Relaxed structures from a DFT study of these cases:
- Ti on Ga's site with added H near the interface of amorphous Al2O3 on amorphous InGa3Zn2O8
- Ti on Ga's site near the interface of amorphous Al2O3 on amorphous InGa3Zn2O8

They can include metastable forms and reference structures, such as a clean host or a free molecule. Learned potentials proposed many of the starting structures, and made any amorphous part.

A periodic cell (Al52Ga29HIn10O158TiZn20, charge +2), relaxed in r2SCAN:
271
Lattice="11 0 0 0 11 0 0 0 25.3497" pbc="T T T"
Ga 8.357 3.875 0.225
O 7.86 9.375 0.244
O 0.277 9.907 0.292
In 2.511 3.903 0.422
Zn 7.526 0.315 0.689
Zn 3.594 0.699 0.67
O 5.66 7.198 0.813
Ga 5.547 5.218 0.937
Ga 9.583 9.09 0.929
Ga 3.402 7.329 0.994
O 5.789 3.176 1.202
O 8.94 5.438 1.167
O 3.691 5.469 1.157
In 10.962 6.185 1.224
O 1.499 7.722 1.198
O 8.964 2.803 1.631
O 2.982 2.305 1.684
Zn 10.913 2.885 1.681
O 3.277 10.147 1.747
O 0.378 1.005 1.754
Zn 1.442 9.693 1.899
O 6.272 0.343 2.183
O 8.993 10.547 2.161
O 0.765 4.479 2.333
O 9.869 7.791 2.333
Ga 6.028 2.084 2.613
O 6.026 5.469 2.78
Zn 8.317 6.408 2.765
O 3.922 7.84 2.751
Ga 10.319 0.387 3.128
O 7.276 7.989 3.147
Ga 5.629 7.269 3.191
Zn 8.631 3.703 3.251
Ga 2.798 2.013 3.458
Ga 3.857 9.91 3.45
In 7.301 10.006 3.455
O 0.379 9.834 3.619
O 4.634 2.549 3.858
Zn 4.755 4.582 3.862
O 0.96 6.738 3.904
O 7.25 2.44 3.976
Ga 10.706 8.075 3.964
Ga 1.251 4.841 4.074
O 2.852 0.362 4.176
O 10.028 1.799 4.314
O 8.743 5.237 4.31
Zn 2.818 7.141 4.272
O 5.426 9.835 4.405
O 1.732 2.962 4.587
O 3.113 5.212 4.683
O 2.965 8.907 5.027
O 8.561 10.664 5.019
O 5.179 7.224 5.083
Zn 1.6 10.305 5.138
Ga 8.341 1.529 5.218
Ga 5.52 2.492 5.526
O 5.915 4.296 5.613
O 10.063 8.017 5.663
Zn 10.719 2.952 5.823
O 0.544 4.739 5.844
Ga 4.647 8.832 5.894
O 6.697 1.261 6.22
In 7.836 4.993 6.205
Zn 4.832 5.88 6.35
O 8.798 2.894 6.497
In 2.472 3.87 6.488
Zn 10.755 6.35 6.611
O 4.071 2.43 6.716
In 9.136 9.559 6.722
O 0.663 10.248 6.787
O 4.576 10.409 6.963
O 7.109 9.178 7.35
Ga 6.343 10.827 7.308
O 0.958 2.528 7.46
O 9.174 5.792 7.509
O 1.294 7.048 7.623
Zn 1.467 0.692 7.69
O 3.688 5.083 7.732
O 6.304 6.033 7.652
O 4.214 8.02 7.755
Ga 0.872 8.757 7.928
O 8.906 0.276 8.069
Ga 4.443 1.854 8.407
In 8.022 2.185 8.45
O 10.104 8.89 8.541
Ga 3.829 9.744 8.562
O 6.087 1.043 8.747
Zn 2.901 6.675 8.664
O 3.111 0.665 8.8
Ga 5.421 4.778 8.84
In 6.163 7.819 8.784
O 7.099 3.959 9.008
Ga 0.349 2.743 9.226
Zn 8.78 5.094 9.236
O 2.08 9.37 9.165
O 4.478 3.235 9.621
O 9.63 3.22 9.553
O 0.268 0.869 9.717
Ga 9.598 10.925 9.791
O 1.613 3.945 9.875
O 5.217 9.588 9.87
O 4.861 6.229 9.978
O 7.739 7.323 10.032
Ga 9.468 7.907 9.956
Zn 1.98 0.046 10.332
O 10.091 6.241 10.361
Zn 6.263 0.224 10.593
O 8.187 0.979 10.556
Ga 3.087 3.265 10.803
O 2.356 6.824 10.799
H 4.006 9.541 10.94
O 9.78 9.47 11.02
In 0.714 5.357 11.216
O 2.444 1.669 11.491
O 3.179 9.779 11.488
In 9.136 2.57 11.678
Ti 4.327 6.308 11.739
Zn 7.817 6.289 11.745
O 3.639 4.562 12.043
Ga 2.188 8.266 12.005
O 5.294 1.053 12.08
O 10.989 3.487 12.092
O 8.192 4.459 12.12
O 5.947 6.858 12.401
Zn 3.671 0.317 12.717
O 10.255 0.989 12.79
Ga 1.006 1.527 12.755
O 8.447 7.825 12.939
Ga 9.803 9.12 12.863
O 3.513 7.479 13.047
O 0.615 8.319 12.994
O 0.689 5.633 13.291
Ga 6.208 1.873 13.418
O 1.925 0.004 13.465
O 8.044 2.106 13.609
Ga 6.727 8.225 13.575
O 6.011 3.682 13.667
Zn 4.133 4.075 13.83
Al 7.845 4.101 13.825
O 6.546 10.024 13.757
Al 0.185 4.044 13.89
O 1.417 2.745 14.007
Al 0.701 7.046 14.3
O 9.7 9.997 14.46
Ga 9.439 0.919 14.583
O 9.535 4.027 14.584
O 7.495 5.626 14.761
Al 3.76 7.512 14.918
O 4.206 5.692 15.016
O 5.508 1.348 15.104
O 5.769 7.601 15.088
O 3.403 9.329 15.097
Al 2.012 10.461 15.137
O 2.099 6.816 15.283
O 10.329 7.272 15.33
Al 6.477 10.828 15.306
O 3.322 3.413 15.524
Al 5.887 5.77 15.629
Al 8.771 6.484 15.737
O 10.564 1.906 15.837
Al 1.512 2.494 15.802
O 0.855 4.292 15.78
O 8.065 0.368 15.899
Al 2.543 5.126 15.853
O 2.332 0.939 16.026
Al 9.968 8.985 15.99
O 0.704 9.641 16.031
O 8.276 8.211 16.079
Al 4.823 2.678 16.19
Al 9.822 3.546 16.375
O 5.856 4.11 16.474
O 5.771 9.79 16.514
Al 6.626 8.209 16.757
Al 4.102 9.382 16.756
O 8.141 2.853 16.948
O 9.021 5.167 16.921
O 4.065 7.648 16.97
O 6.722 6.369 17.173
Al 7.365 4.401 17.382
Al 8.027 1.194 17.48
O 2.637 5.292 17.594
O 4.38 1.931 17.674
O 1.622 2.577 17.743
O 2.944 10.201 17.664
Al 1.196 9.626 17.771
Al 2.75 1.026 17.925
Al 2.919 6.967 18.142
O 10.252 9.123 18.076
O 10.399 3.469 18.174
O 1.465 7.957 18.224
O 6.603 0.607 18.332
Al 1.288 4.33 18.376
O 9.443 0.816 18.468
Al -0.001 1.808 18.537
O 6.926 8.532 18.476
O 0.977 0.225 18.568
O 0.209 5.722 18.586
Al 7.332 6.828 18.945
Al 9.55 5.054 18.957
Al 10.833 7.429 18.956
O 7.594 4.778 19.091
O 9.08 6.864 19.063
Al 5.208 1.554 19.23
Al 9.538 10.252 19.341
Al 6.457 10.06 19.402
O 4.796 9.352 19.634
O 3.461 0.942 19.683
O 3.543 6.792 19.759
O 6.038 2.909 20.139
O 1.988 4.238 20.076
O 6.041 6.438 20.096
O 0.564 1.911 20.239
O 8.048 10.089 20.228
Al 1.083 0.158 20.471
Al 6.22 4.698 20.542
O 5.786 0.456 20.629
Al 4.987 7.834 20.627
O 2.188 9.737 20.588
O 9.869 4.702 20.678
O 0.263 7.499 20.675
Al 3.865 10.471 20.68
Al 3.03 5.502 20.831
O 10.535 10.328 20.759
Al 1.398 3.027 21.257
O 4.458 4.62 21.414
Al 6.653 1.808 21.493
Al 0.124 5.829 21.544
Al 1.808 8.151 21.535
O 6.33 8.598 21.598
O 1.88 6.254 21.927
O 3.679 8.178 21.883
Al 7.695 9.575 21.895
O 8.334 2.347 21.969
O 7.267 4.885 22.038
Al 8.949 4.206 22.145
O 1.097 0.414 22.266
O 2.777 2.448 22.261
O 0.502 3.985 22.396
O 3.999 10.916 22.492
Al 10.713 10.186 22.584
Al 4.213 3.397 22.676
O 9.185 9.062 22.718
O 9.864 6.032 22.78
O 7.189 0.107 22.851
O 5.703 2.458 22.851
Al 2.57 0.82 23.045
O 0.902 8.837 23.038
Al 8.536 1.369 23.462
Al 6.657 5.771 23.454
O 5.082 6.397 23.517
Al 9.323 7.479 23.549
Al 4.286 7.916 23.49
Al 5.461 10.797 23.532
O 10.035 0.483 23.877
O 9.32 3.757 23.943
Al 0.085 3.981 24.07
O 7.657 7.117 24.052
O 5.461 9.138 24.16
O 4.105 3.49 24.438
O 2.955 8.032 24.646
O 2.153 0.561 24.7
Al 5.761 2.594 24.766
O 6.698 4.574 24.828
Al 1.123 8.402 24.782
O 5.184 0.86 24.912
O 7.59 1.923 24.87
O 0.972 5.179 24.997
O 10.335 7.712 24.995
O 0.557 2.612 25.091
Al 6.653 8.191 25.083
Al 0.446 0.764 25.227

A periodic cell (Al52Ga29HIn10O158TiZn20, charge +2), relaxed in r2SCAN:
271
Lattice="11 0 0 0 11 0 0 0 25.3497" pbc="T T T"
Ga 8.359 3.869 0.22
O 7.86 9.371 0.246
O 0.283 9.905 0.292
In 2.515 3.9 0.421
Zn 7.518 0.309 0.671
Zn 3.603 0.686 0.664
O 5.638 7.203 0.8
Ga 5.547 5.223 0.933
Ga 9.588 9.087 0.925
Ga 3.421 7.331 0.999
O 5.797 3.175 1.202
O 8.946 5.43 1.164
O 3.691 5.464 1.169
In 10.97 6.181 1.223
O 1.508 7.717 1.201
O 8.972 2.796 1.626
O 2.992 2.296 1.676
Zn 10.918 2.882 1.676
O 3.29 10.13 1.739
O 0.39 1.003 1.752
Zn 1.452 9.681 1.895
O 6.271 0.331 2.172
O 9 10.54 2.16
O 0.776 4.472 2.33
O 9.87 7.785 2.329
Ga 6.034 2.071 2.604
O 6.022 5.471 2.779
Zn 8.317 6.407 2.751
O 3.923 7.834 2.776
Ga 10.333 0.375 3.119
O 7.272 7.981 3.141
Zn 8.627 3.702 3.236
Ga 5.628 7.259 3.232
Ga 2.801 1.995 3.446
Ga 3.862 9.89 3.447
In 7.304 9.999 3.441
O 0.389 9.82 3.612
O 4.638 2.525 3.849
Zn 4.743 4.555 3.83
O 0.962 6.725 3.906
O 7.262 2.423 3.961
Ga 10.71 8.065 3.959
Ga 1.261 4.827 4.072
O 2.857 0.344 4.164
O 10.04 1.768 4.321
O 8.743 5.234 4.296
Zn 2.807 7.142 4.297
O 5.431 9.828 4.405
O 1.748 2.95 4.58
O 3.123 5.209 4.688
O 8.539 10.65 5.023
O 5.202 7.223 5.119
O 2.971 8.903 5.063
Zn 1.601 10.312 5.138
Ga 8.343 1.519 5.208
Ga 5.513 2.476 5.521
O 5.912 4.277 5.576
O 10.062 7.997 5.657
Zn 10.735 2.917 5.818
O 0.541 4.71 5.834
Ga 4.667 8.838 5.903
O 6.704 1.263 6.224
In 7.831 4.978 6.18
Zn 4.807 5.829 6.323
O 8.804 2.889 6.483
In 2.465 3.848 6.499
Zn 10.741 6.314 6.596
O 4.076 2.423 6.718
In 9.147 9.554 6.71
O 0.598 10.244 6.744
O 4.613 10.404 6.985
Ga 6.383 10.831 7.321
O 7.115 9.165 7.366
O 0.965 2.502 7.461
O 9.155 5.784 7.498
O 6.3 5.96 7.615
O 1.309 7.014 7.561
O 3.678 5.073 7.737
Zn 1.4 0.636 7.752
O 4.248 8.025 7.801
Ga 0.843 8.716 7.844
O 8.874 0.267 8.076
Ga 4.43 1.832 8.407
In 8.046 2.209 8.436
O 10.099 8.866 8.516
Ga 3.785 9.752 8.543
Zn 2.891 6.675 8.667
In 6.199 7.735 8.716
O 3.105 0.643 8.806
O 6.094 1.046 8.755
Ga 5.414 4.747 8.853
O 7.104 3.951 9.052
O 2.039 9.367 9.052
Ga 0.373 2.755 9.23
Zn 8.792 5.099 9.24
O 9.652 3.23 9.54
O 4.474 3.212 9.625
O 0.28 0.857 9.686
Ga 9.602 10.936 9.789
O 1.625 3.965 9.867
Ga 9.47 7.913 9.95
O 5.253 9.646 9.885
O 4.89 6.221 9.97
O 7.739 7.32 10.017
O 10.107 6.253 10.341
Zn 1.968 10.994 10.363
Zn 6.33 0.423 10.634
O 8.226 1.031 10.556
H 4.651 9.475 10.657
Ga 3.082 3.265 10.813
O 2.375 6.84 10.785
O 9.762 9.482 11.007
In 0.733 5.389 11.217
O 3.111 9.784 11.401
O 2.429 1.682 11.488
In 9.155 2.615 11.688
Ti 4.295 6.332 11.727
Zn 7.776 6.308 11.747
O 3.639 4.579 12.037
Ga 2.194 8.334 11.983
O 5.279 1.077 12.098
O 10.99 3.538 12.082
O 8.177 4.484 12.12
O 5.92 6.912 12.383
Zn 3.662 0.208 12.638
O 10.264 1.03 12.789
Ga 1.033 1.517 12.777
O 8.428 7.845 12.927
Ga 9.807 9.116 12.857
O 3.482 7.485 13.048
O 0.597 8.313 12.97
O 0.722 5.644 13.297
Ga 6.19 1.893 13.445
O 1.926 0.014 13.492
O 8.034 2.122 13.604
Ga 6.713 8.251 13.573
O 6.001 3.703 13.675
Zn 4.12 4.095 13.83
Al 7.838 4.117 13.825
O 6.529 10.049 13.76
Al 0.186 4.063 13.88
O 1.413 2.766 14.008
Al 0.71 7.066 14.29
O 9.699 10.013 14.444
Ga 9.439 0.937 14.576
O 9.534 4.043 14.574
O 7.49 5.642 14.76
Al 3.751 7.526 14.914
O 4.199 5.709 15.018
O 5.511 1.369 15.128
O 5.766 7.617 15.088
O 3.406 9.34 15.105
Al 2.02 10.478 15.155
O 2.091 6.838 15.299
O 10.326 7.289 15.311
Al 6.474 10.845 15.316
O 3.315 3.432 15.529
Al 5.881 5.787 15.63
Al 8.772 6.499 15.729
O 10.562 1.92 15.835
Al 1.509 2.51 15.804
O 0.845 4.305 15.79
O 8.068 0.38 15.897
Al 2.533 5.145 15.857
O 2.332 0.959 16.039
Al 9.968 9.002 15.974
O 0.7 9.657 16.035
O 8.278 8.227 16.076
Al 4.815 2.7 16.2
Al 9.83 3.566 16.37
O 5.852 4.13 16.48
O 5.772 9.802 16.521
Al 6.628 8.222 16.757
Al 4.104 9.389 16.764
O 8.143 2.87 16.94
O 9.024 5.184 16.915
O 4.071 7.657 16.98
O 6.725 6.384 17.172
Al 7.368 4.417 17.376
Al 8.03 1.211 17.476
O 2.637 5.304 17.598
O 4.375 1.952 17.684
O 2.941 10.212 17.664
O 1.617 2.591 17.75
Al 1.191 9.636 17.775
Al 2.748 1.04 17.929
Al 2.92 6.979 18.146
O 10.255 9.134 18.085
O 10.394 3.482 18.176
O 1.467 7.968 18.229
O 6.605 0.623 18.33
Al 1.287 4.342 18.377
O 9.442 0.829 18.47
Al 10.997 1.822 18.54
O 6.929 8.546 18.476
O 0.975 0.236 18.572
O 0.209 5.734 18.589
Al 7.334 6.841 18.943
Al 9.55 5.065 18.957
Al 10.833 7.442 18.959
O 7.596 4.788 19.088
O 9.081 6.874 19.068
Al 5.209 1.567 19.232
Al 9.539 10.263 19.342
Al 6.46 10.074 19.398
O 4.8 9.363 19.636
O 3.462 0.95 19.686
O 3.545 6.802 19.763
O 6.042 2.921 20.139
O 1.989 4.248 20.078
O 6.044 6.448 20.096
O 0.562 1.92 20.244
O 8.049 10.097 20.229
Al 1.081 0.167 20.473
Al 6.225 4.708 20.538
O 5.792 0.468 20.629
Al 4.99 7.843 20.629
O 2.187 9.745 20.589
O 9.872 4.71 20.677
O 0.264 7.506 20.679
Al 3.863 10.477 20.679
Al 3.032 5.51 20.831
O 10.533 10.337 20.763
Al 1.401 3.036 21.257
O 4.461 4.627 21.413
Al 6.657 1.82 21.489
Al 0.126 5.836 21.544
Al 1.81 8.158 21.534
O 6.331 8.604 21.606
O 1.882 6.261 21.93
O 3.68 8.188 21.884
Al 7.699 9.579 21.894
O 8.338 2.352 21.967
O 7.27 4.89 22.037
Al 8.954 4.213 22.144
O 1.098 0.419 22.269
O 2.779 2.455 22.263
O 0.503 3.991 22.396
O 4.002 10.923 22.489
Al 10.715 10.188 22.585
Al 4.216 3.404 22.674
O 9.188 9.064 22.72
O 9.865 6.034 22.781
O 7.196 0.109 22.854
O 5.707 2.465 22.85
Al 2.573 0.826 23.043
O 0.905 8.841 23.04
Al 8.541 1.373 23.459
Al 6.659 5.774 23.452
O 5.085 6.401 23.51
Al 4.287 7.92 23.489
Al 5.466 10.8 23.524
Al 9.324 7.48 23.55
O 10.037 0.483 23.88
O 9.325 3.756 23.941
Al 0.089 3.98 24.069
O 7.658 7.118 24.057
O 5.46 9.144 24.159
O 4.11 3.494 24.438
O 2.959 8.029 24.648
O 2.16 0.559 24.699
Al 5.763 2.597 24.763
O 6.699 4.578 24.829
Al 1.129 8.399 24.781
O 5.193 0.861 24.909
O 7.593 1.927 24.868
O 0.977 5.177 24.996
O 10.34 7.71 24.996
O 0.563 2.61 25.088
Al 6.648 8.193 25.081
Al 0.453 0.761 25.224

A periodic cell (Al52Ga29HIn10O158TiZn20, charge +2), relaxed in r2SCAN:
271
Lattice="11 0 0 0 11 0 0 0 25.3497" pbc="T T T"
Ga 8.354 3.874 0.228
O 7.856 9.368 0.235
O 0.271 9.901 0.284
In 2.511 3.902 0.425
Zn 7.538 0.314 0.692
Zn 3.596 0.688 0.668
O 5.641 7.197 0.798
Ga 5.544 5.225 0.945
Ga 9.578 9.084 0.924
Ga 3.404 7.33 1.002
O 5.785 3.18 1.206
O 8.935 5.434 1.175
O 3.686 5.466 1.169
In 10.959 6.179 1.223
O 1.496 7.72 1.202
O 8.968 2.798 1.625
O 2.982 2.296 1.676
Zn 10.918 2.869 1.687
O 3.277 10.129 1.735
O 0.369 0.987 1.762
Zn 1.434 9.708 1.892
O 8.982 10.543 2.141
O 6.269 0.341 2.179
O 0.765 4.47 2.33
O 9.863 7.783 2.33
Ga 6.033 2.082 2.61
O 6.016 5.478 2.793
Zn 8.308 6.402 2.769
O 3.916 7.835 2.767
Ga 10.29 0.377 3.139
Ga 5.62 7.27 3.239
O 7.269 7.983 3.155
Zn 8.662 3.69 3.256
Ga 2.802 1.995 3.447
Ga 3.847 9.882 3.443
In 7.288 10.003 3.454
O 0.372 9.829 3.607
O 4.635 2.53 3.859
Zn 4.753 4.554 3.855
O 0.963 6.722 3.913
Ga 10.716 8.067 3.95
O 7.256 2.448 3.964
Ga 1.253 4.823 4.071
O 2.854 0.345 4.162
O 10.016 1.837 4.288
O 8.753 5.233 4.318
Zn 2.82 7.131 4.298
O 5.412 9.814 4.4
O 1.735 2.942 4.576
O 3.114 5.192 4.687
O 8.635 10.681 4.938
O 5.15 7.229 5.11
O 2.943 8.902 5.052
Zn 1.587 10.317 5.125
Ga 8.328 1.529 5.207
Ga 5.517 2.449 5.53
O 5.926 4.258 5.613
O 10.075 8.01 5.652
Zn 10.736 2.904 5.82
O 0.536 4.704 5.838
Ga 4.63 8.856 5.921
O 6.687 1.183 6.168
In 7.847 4.963 6.203
Zn 4.861 5.835 6.329
O 8.788 2.879 6.506
In 2.474 3.835 6.475
Zn 10.717 6.315 6.557
O 4.069 2.412 6.718
In 9.156 9.592 6.669
O 0.58 10.282 6.734
O 4.56 10.406 7.008
O 7.129 9.163 7.201
O 0.977 2.476 7.445
Ga 6.333 10.806 7.365
O 9.161 5.799 7.532
O 6.322 5.997 7.648
O 1.241 7.019 7.583
Zn 1.527 0.621 7.712
O 3.701 5.06 7.715
O 4.247 8.009 7.773
Ga 0.839 8.748 7.819
O 8.863 0.256 8.069
Ga 4.441 1.861 8.42
In 8.027 2.193 8.464
Zn 2.91 6.701 8.457
O 10.088 8.869 8.507
O 6.114 1.116 8.723
In 6.252 7.828 8.675
Ga 3.879 9.734 8.678
O 3.131 0.681 8.863
Ga 5.426 4.775 8.871
O 2.064 9.4 8.979
O 7.096 3.957 9.056
Ga 0.353 2.733 9.194
Zn 8.74 5.082 9.237
O 9.644 3.237 9.548
O 4.464 3.251 9.633
O 5.496 9.629 9.65
O 0.254 0.869 9.701
Ga 9.593 10.934 9.775
O 1.594 3.962 9.855
Ga 9.432 7.944 9.928
O 4.881 6.206 10.011
O 7.71 7.329 10.104
Zn 1.907 10.991 10.332
O 10.025 6.282 10.507
Zn 6.288 0.205 10.565
O 8.208 0.995 10.554
Ga 3.058 3.251 10.79
O 2.33 6.857 10.845
O 9.78 9.485 11.011
In 0.718 5.343 11.229
O 3.028 9.8 11.338
H 6.408 7.359 11.383
O 2.427 1.688 11.501
Ti 4.061 6.361 11.625
In 9.163 2.542 11.693
Zn 8.413 6.255 11.887
O 5.306 1.021 12.042
O 3.545 4.608 12.029
O 10.977 3.514 12.099
O 8.204 4.422 12.144
Ga 2.174 8.409 12.058
O 5.873 7.248 12.2
Zn 3.673 0.181 12.544
O 10.279 0.98 12.811
Ga 1.049 1.484 12.791
Ga 9.846 9.185 12.867
O 8.48 7.864 12.965
O 0.586 8.32 13.023
O 3.465 7.489 13.073
O 0.645 5.644 13.304
Ga 6.19 1.826 13.402
O 1.956 10.987 13.492
O 8.033 2.085 13.618
O 5.996 3.652 13.633
Ga 6.743 8.315 13.571
Zn 4.14 4.098 13.804
Al 7.826 4.057 13.842
O 6.611 10.103 13.782
Al 0.172 4.04 13.898
O 1.395 2.742 14.021
Al 0.697 7.051 14.323
O 9.702 10.013 14.482
Ga 9.442 0.928 14.61
O 9.524 3.999 14.596
O 7.5 5.623 14.736
Al 3.757 7.517 14.92
O 4.218 5.702 15.002
O 5.784 7.611 15.042
O 5.523 1.365 15.122
O 3.415 9.325 15.118
Al 2.039 10.47 15.159
O 2.099 6.811 15.299
Al 6.496 10.863 15.348
O 10.328 7.271 15.359
O 3.324 3.426 15.51
Al 5.896 5.783 15.614
Al 1.508 2.499 15.812
O 0.852 4.296 15.789
Al 8.759 6.492 15.75
O 8.086 0.376 15.939
O 10.568 1.905 15.867
Al 2.546 5.123 15.855
O 2.341 0.953 16.044
Al 9.977 8.992 16.005
O 0.717 9.646 16.038
O 8.276 8.225 16.076
Al 4.821 2.691 16.184
Al 9.823 3.547 16.389
O 5.864 4.123 16.457
O 5.778 9.79 16.515
Al 6.633 8.218 16.756
Al 4.113 9.379 16.772
O 9.017 5.167 16.92
O 8.14 2.857 16.967
O 4.089 7.641 16.973
O 6.735 6.381 17.153
Al 7.363 4.404 17.383
Al 8.034 1.204 17.511
O 2.647 5.291 17.596
O 4.385 1.954 17.678
O 2.952 10.207 17.668
O 1.625 2.587 17.753
Al 1.206 9.632 17.777
Al 2.758 1.038 17.93
Al 2.928 6.967 18.141
O 10.257 9.128 18.078
O 10.399 3.474 18.183
O 1.475 7.96 18.223
O 6.601 0.606 18.337
Al 1.292 4.336 18.38
O 9.448 0.825 18.493
Al 0.004 1.814 18.543
O 6.927 8.534 18.478
O 0.982 0.23 18.573
O 0.212 5.727 18.579
Al 7.335 6.832 18.948
Al 9.553 5.06 18.957
Al 10.841 7.433 18.953
O 7.59 4.793 19.089
O 9.085 6.869 19.058
Al 5.212 1.56 19.232
Al 9.543 10.253 19.349
Al 6.458 10.059 19.414
O 4.793 9.356 19.631
O 3.468 0.949 19.683
O 3.543 6.794 19.762
O 6.047 2.913 20.139
O 1.984 4.245 20.082
O 6.039 6.442 20.095
O 0.567 1.913 20.245
O 8.053 10.092 20.231
Al 1.083 0.161 20.477
Al 6.218 4.702 20.545
O 5.787 0.46 20.633
Al 4.985 7.838 20.628
O 2.19 9.742 20.588
O 9.87 4.707 20.676
O 0.268 7.5 20.672
Al 3.866 10.476 20.681
Al 3.029 5.506 20.835
O 10.539 10.325 20.765
Al 1.397 3.032 21.262
O 4.457 4.617 21.41
Al 6.655 1.812 21.496
Al 0.125 5.832 21.547
Al 1.808 8.156 21.536
O 6.331 8.61 21.586
O 1.88 6.257 21.933
O 3.678 8.183 21.884
Al 7.697 9.58 21.898
O 8.335 2.351 21.971
O 7.267 4.886 22.038
Al 8.952 4.214 22.148
O 1.095 0.415 22.271
O 2.774 2.451 22.266
O 0.495 3.986 22.4
O 3.998 10.921 22.491
Al 10.713 10.185 22.591
Al 4.212 3.4 22.678
O 9.185 9.062 22.721
O 9.858 6.034 22.775
O 7.189 0.111 22.853
O 5.703 2.464 22.852
Al 2.568 0.822 23.05
O 0.901 8.836 23.039
Al 8.535 1.373 23.465
Al 6.653 5.768 23.456
O 5.079 6.395 23.498
Al 9.318 7.477 23.55
Al 4.28 7.913 23.491
Al 5.46 10.799 23.531
O 10.031 0.483 23.879
O 9.318 3.76 23.946
Al 0.083 3.972 24.075
O 7.652 7.115 24.05
O 5.456 9.138 24.153
O 4.104 3.494 24.439
O 2.951 8.024 24.648
O 2.15 0.555 24.704
Al 5.758 2.597 24.769
O 6.694 4.575 24.832
Al 1.121 8.396 24.783
O 5.18 0.863 24.909
O 7.586 1.924 24.873
O 0.97 5.173 24.997
O 10.333 7.704 24.994
O 0.556 2.604 25.094
Al 6.645 8.19 25.079
Al 0.441 0.757 25.231
